Relaxed structures from a DFT study of one Xe atom in densified amorphous SiO2

They can include metastable forms, forms that only their symmetry keeps from distorting, and reference structures, such as a clean host or a free molecule. Many lattices were held, and may come from another functional. Learned potentials proposed many of the starting structures, and made any amorphous part.

A cell of the film with one added Xe (80 O, 40 Si and 1 Xe atoms), relaxed in r2SCAN+rVV10:
121
Lattice="11.7493 -0.0662 -0.1625 -0.0661 11.8733 -0.0341 -0.1629 -0.0379 11.2884" pbc="T T T"
O 8.027 5.219 -0.084
Si 6.025 10.62 -0.079
O 3.283 7.379 0.064
O 4.876 9.51 0.113
Si 2.067 6.321 0.217
O 0.675 7.171 0.281
O 2.393 9.89 0.265
Si 9.553 4.984 0.459
O 6.661 7.308 0.649
O 0.185 11.139 0.603
Si 3.526 8.84 0.691
O 10.439 8.942 0.742
Si 10.423 10.568 0.656
O 6.226 1.824 1.036
O 2.183 1.257 1.107
O 10.141 6.331 1.126
Si 11.197 7.548 1.091
O 6.375 11.135 1.417
O 9.402 3.803 1.527
O 2.228 5.344 1.503
O 9.951 11.405 1.968
Si 6.05 0.65 2.202
Si 6.793 7.465 2.246
O 3.466 8.56 2.309
O 11.699 1.614 2.418
Si 1.56 1.63 2.539
O 4.484 4.313 2.456
O 4.525 0.873 2.719
Si 2.882 4.514 2.735
O 8.325 7.808 2.655
O 0.13 7.884 2.685
O 5.948 8.774 2.715
O 2.158 3.079 2.946
Si 10.429 0.771 2.983
Si 8.812 3.384 2.962
O 7.198 3.66 3.027
O 6.285 6.123 2.989
O 9.169 1.802 3.102
Si 5.869 4.584 3.286
O 2.056 0.381 3.449
Si 4.515 9 3.466
O 6.818 0.416 3.632
Si 3.611 0.153 3.848
O 8.367 10.173 3.904
O 4.027 10.488 3.87
O 9.629 4.279 4.055
O 2.568 5.376 4.082
Si 8.624 8.581 4.051
Si -0.058 8.192 4.239
O 10.871 0.246 4.465
O 10.14 8.301 4.484
Si 7.334 11.184 4.638
O 0.803 9.502 4.678
O 5.373 4.291 4.797
O 4.8 8.18 4.859
O 0.533 6.934 5.033
O 7.55 7.988 5.123
Si 1.465 5.637 5.236
O 3.644 0.863 5.309
Si 10.592 4.043 5.343
O 0.412 4.41 5.266
O 6.271 10.228 5.444
O 10.461 2.496 5.703
Si 6.157 8.613 5.695
O 8.152 0.124 5.809
Si 11.182 1.071 5.84
O 1.018 1.432 6.235
O 7.511 4.518 6.175
Si 1.367 9.636 6.192
Si 5.905 4.302 6.306
Si 2.489 0.76 6.463
O 2.501 8.507 6.454
O 1.996 11.071 6.502
O 10.05 4.914 6.599
O 2.232 5.893 6.641
O 10.37 0.385 7.086
O 5.356 3.013 7.129
O 5.394 5.595 7.087
Si 8.739 0.536 7.227
Si 8.581 5.119 7.227
O 6.062 8.105 7.225
O 0.115 9.32 7.186
O 8.111 2.013 7.475
Si 2.531 7.247 7.483
O 8.435 6.692 7.588
O 3.232 1.446 7.734
Si 5.42 6.859 8.056
Si 4.202 2.666 8.231
Xe 4.389 10.448 8.226
O 3.195 3.954 8.321
O 3.88 7.185 8.339
O 8.773 9.254 8.444
O 8.092 11.632 8.487
O 8.269 4.334 8.623
O 1.421 7.532 8.613
Si 0.178 8.542 8.61
O 10.665 7.521 8.697
Si 9.076 7.692 8.682
Si 8.336 2.735 8.898
O 0.455 3.703 8.94
O 9.867 2.36 9.224
Si 2.001 3.979 9.407
O 6.145 6.51 9.458
Si 8.336 10.409 9.498
O 4.928 2.409 9.671
O 0.333 9.672 9.736
Si 11.074 3.173 9.871
O 1.633 0.144 10.083
O 7.419 2.219 10.12
O 1.987 5.354 10.206
O 8.503 7.384 10.153
O 2.414 2.72 10.345
O 7.048 9.902 10.348
O 5.634 0.105 10.462
O 10.469 4.467 10.633
O 9.394 10.881 10.625
Si 5.991 1.671 10.666
Si 7.208 6.572 10.672
Si 1.083 10.637 10.77
Si 1.508 1.534 10.924
O 0.015 2.159 11.02

A cell of the film with one added Xe (80 O, 40 Si and 1 Xe atoms), relaxed in r2SCAN+rVV10:
121
Lattice="11.7493 -0.0662 -0.1625 -0.0661 11.8733 -0.0341 -0.1629 -0.0379 11.2884" pbc="T T T"
O 8.089 5.226 -0.088
O 3.29 7.291 0.038
Si 2.094 6.217 0.196
O 0.711 7.063 0.339
Xe 8.995 1.329 0.401
O 2.27 9.769 0.363
O 0.114 11.164 0.522
Si 9.563 4.948 0.573
O 6.895 7.414 0.647
Si 3.501 8.769 0.63
O 6.033 1.817 0.845
Si 10.448 10.443 0.763
O 2.07 1.355 1.028
O 10.611 8.859 0.972
O 10.179 6.294 1.195
Si 11.306 7.434 1.226
O 6.152 11.142 1.201
O 2.271 5.217 1.455
O 9.351 3.911 1.764
Si 5.963 0.651 2.045
O 3.59 8.502 2.243
O 10.116 11.235 2.166
Si 6.907 7.471 2.254
O 11.683 1.608 2.445
Si 1.542 1.631 2.512
O 4.499 4.272 2.49
O 4.487 0.925 2.642
O 6.055 8.792 2.678
Si 2.892 4.473 2.753
O 0.247 7.666 2.836
O 8.406 7.736 2.807
O 6.336 6.093 2.886
O 2.172 3.04 3.002
Si 10.494 0.71 3.103
Si 8.822 3.358 3.175
O 7.186 3.594 3.194
O 9.256 1.78 3.344
Si 5.877 4.594 3.312
O 2.052 0.338 3.355
O 6.833 0.389 3.433
Si 4.605 9.013 3.397
O 4.063 10.501 3.739
Si 3.61 0.153 3.758
O 8.355 10.183 3.849
O 2.515 5.404 4.042
Si 8.682 8.626 4.134
O 9.659 4.237 4.252
Si 0.033 8.183 4.34
O 10.231 8.426 4.538
Si 7.334 11.232 4.541
O 11.012 0.206 4.558
O 1.002 9.456 4.69
O 5.297 4.477 4.82
O 4.872 8.234 4.815
O 3.678 0.905 5.193
O 0.556 6.963 5.249
Si 1.522 5.662 5.295
O 7.591 8.134 5.251
O 0.473 4.438 5.396
O 6.222 10.357 5.376
Si 10.672 4.017 5.498
O 8.217 0.079 5.744
Si 6.151 8.758 5.723
O 10.659 2.467 5.845
Si 11.301 1.006 5.944
O 7.505 4.602 6.05
Si 1.62 9.609 6.191
Si 5.897 4.483 6.3
O 1.143 1.233 6.382
Si 2.676 0.676 6.458
O 2.703 8.459 6.503
O 2.42 10.955 6.511
O 2.41 5.888 6.63
O 10.05 4.874 6.727
O 10.4 0.34 7.129
O 5.527 5.827 7.073
Si 8.768 0.52 7.182
O 5.343 3.222 7.164
Si 8.529 5.169 7.165
O 0.342 9.438 7.182
O 8.081 1.995 7.286
O 5.947 8.384 7.289
O 8.39 6.738 7.514
Si 2.643 7.213 7.532
O 3.471 1.349 7.686
O 2.98 3.886 8.139
Si 5.488 7.042 8.11
Si 4.143 2.747 8.163
O 10.688 7.562 8.413
O 8.706 9.253 8.362
O 8.04 4.388 8.509
O 3.935 7.191 8.477
Si 0.245 8.544 8.529
O 8.22 11.679 8.531
O 1.447 7.485 8.575
Si 9.112 7.715 8.577
Si 8.145 2.784 8.69
O 0.295 3.786 8.882
O 9.685 2.515 9.076
Si 1.863 3.95 9.302
O 6.273 6.678 9.473
Si 8.313 10.367 9.473
O 7.076 2.231 9.739
O 4.677 2.59 9.687
Si 10.955 3.144 9.793
O 0.303 9.566 9.76
O 1.686 0.015 10.082
O 8.698 7.352 10.095
O 6.893 9.985 10.149
O 5.345 0.116 10.203
O 2.237 2.649 10.175
O 1.983 5.289 10.155
Si 5.739 1.68 10.484
O -0.124 1.96 10.739
Si 7.366 6.623 10.661
O 9.335 10.459 10.724
Si 1.408 1.448 10.811
O 10.467 4.319 10.793
Si 1.046 10.551 10.78
Si 5.663 10.617 10.974
O 4.57 9.445 11.144

A cell of the film with one added Xe (80 O, 40 Si and 1 Xe atoms), relaxed in r2SCAN+rVV10:
121
Lattice="11.7493 -0.0662 -0.1625 -0.0661 11.8733 -0.0341 -0.1629 -0.0379 11.2884" pbc="T T T"
O 8.015 5.377 -0.038
O 3.092 7.269 0.056
Si 1.904 6.203 0.334
Si 10.29 10.538 0.449
O 0.566 7.125 0.518
O 0.087 11.019 0.458
Si 9.502 5.074 0.584
O 6.01 1.64 0.748
O 6.929 7.64 0.757
Si 3.53 8.625 0.787
O 10.321 8.958 0.814
O 2.374 9.751 0.975
O 6.337 10.98 1.034
O 2.346 2.096 1.328
Si 11.094 7.608 1.29
O 10.034 6.388 1.359
O 9.26 3.861 1.588
O 2.107 5.203 1.595
O 9.788 11.622 1.555
Si 5.9 0.429 1.87
O 4.348 0.437 2.313
O 3.809 8.086 2.307
O 11.642 1.817 2.373
Si 6.934 7.645 2.369
O 4.417 4.403 2.606
Si 10.347 0.848 2.687
Si 1.513 1.885 2.688
Si 2.814 4.571 2.914
O 6.347 6.227 2.886
O -0.024 8.06 2.888
O 6.069 8.941 2.873
O 9.064 1.797 3.028
Si 8.694 3.384 3.011
O 8.405 7.929 2.988
O 7.088 3.698 3.096
O 1.912 0.37 3.167
O 6.644 0.322 3.313
Si 5.846 4.746 3.328
O 2.112 3.185 3.471
Si 4.559 8.873 3.505
Si 3.368 11.805 3.506
O 3.722 10.24 3.718
O 10.854 0.049 4.001
O 2.481 5.637 4.094
O 8.326 10.366 4.103
O 9.539 4.18 4.154
Si 8.63 8.791 4.35
Si -0.082 8.356 4.465
Si 7.105 11.338 4.549
O 10.159 8.596 4.804
O 5.421 4.7 4.879
O 4.846 8.155 4.94
O 0.934 9.564 4.896
O 3.623 0.707 4.963
O 0.359 4.488 5.215
O 0.444 7.04 5.226
Si 10.619 3.875 5.332
Si 1.386 5.728 5.277
Si 11.168 0.755 5.42
O 10.706 2.286 5.445
O 7.541 8.24 5.438
O 6.054 10.391 5.398
O 7.644 0.555 5.662
Si 6.063 8.808 5.841
O 1.028 0.882 5.86
Si 2.606 0.606 6.234
O 7.587 4.546 6.273
O 10.083 0.015 6.404
Si 5.971 4.565 6.37
Si 1.645 9.61 6.362
O 2.245 5.814 6.644
O 2.664 8.384 6.593
O 10.122 4.523 6.726
O 2.515 10.928 6.661
Si 8.627 0.517 6.932
O 5.276 3.291 7.089
O 5.677 5.898 7.189
O 3.24 1.554 7.375
Si 8.712 4.965 7.358
O 5.818 8.474 7.411
O 0.424 9.435 7.425
O 8.587 2.023 7.495
Si 2.565 7.093 7.569
O 8.865 6.539 7.72
Si 4.077 2.773 8.062
Si 5.43 7.096 8.208
O 8.662 9.12 8.198
O 8.012 11.518 8.15
O 3.003 3.997 8.264
O 3.859 7.054 8.51
O 1.349 7.281 8.602
O 8.265 4.209 8.735
Si 9.261 7.726 8.732
Xe 0.062 0.372 8.76
Si 0.486 8.611 8.821
Si 8.37 2.603 8.984
O 0.257 3.671 9.047
O 10.802 7.987 9.059
Si 8.2 10.308 9.196
Si 1.841 3.925 9.391
O 4.782 2.374 9.47
O 6.204 6.816 9.594
O 7.22 1.885 9.835
O 9.722 2.332 9.796
O 1.185 9.564 9.917
O 6.842 9.838 9.954
O 2.364 2.571 10.104
Si 11.03 3.185 10.144
O 5.206 11.798 10.09
O 8.647 7.487 10.197
O 1.8 5.206 10.339
Si 5.754 1.469 10.384
O 9.272 10.673 10.367
O 10.507 4.559 10.844
Si 7.314 6.794 10.762
O 2.122 0.107 10.929
Si 5.655 10.433 10.872
Si 1.652 1.648 11.177
O 0.111 2.199 11.216
O 4.52 9.309 11.165
Si 1.357 10.549 11.184
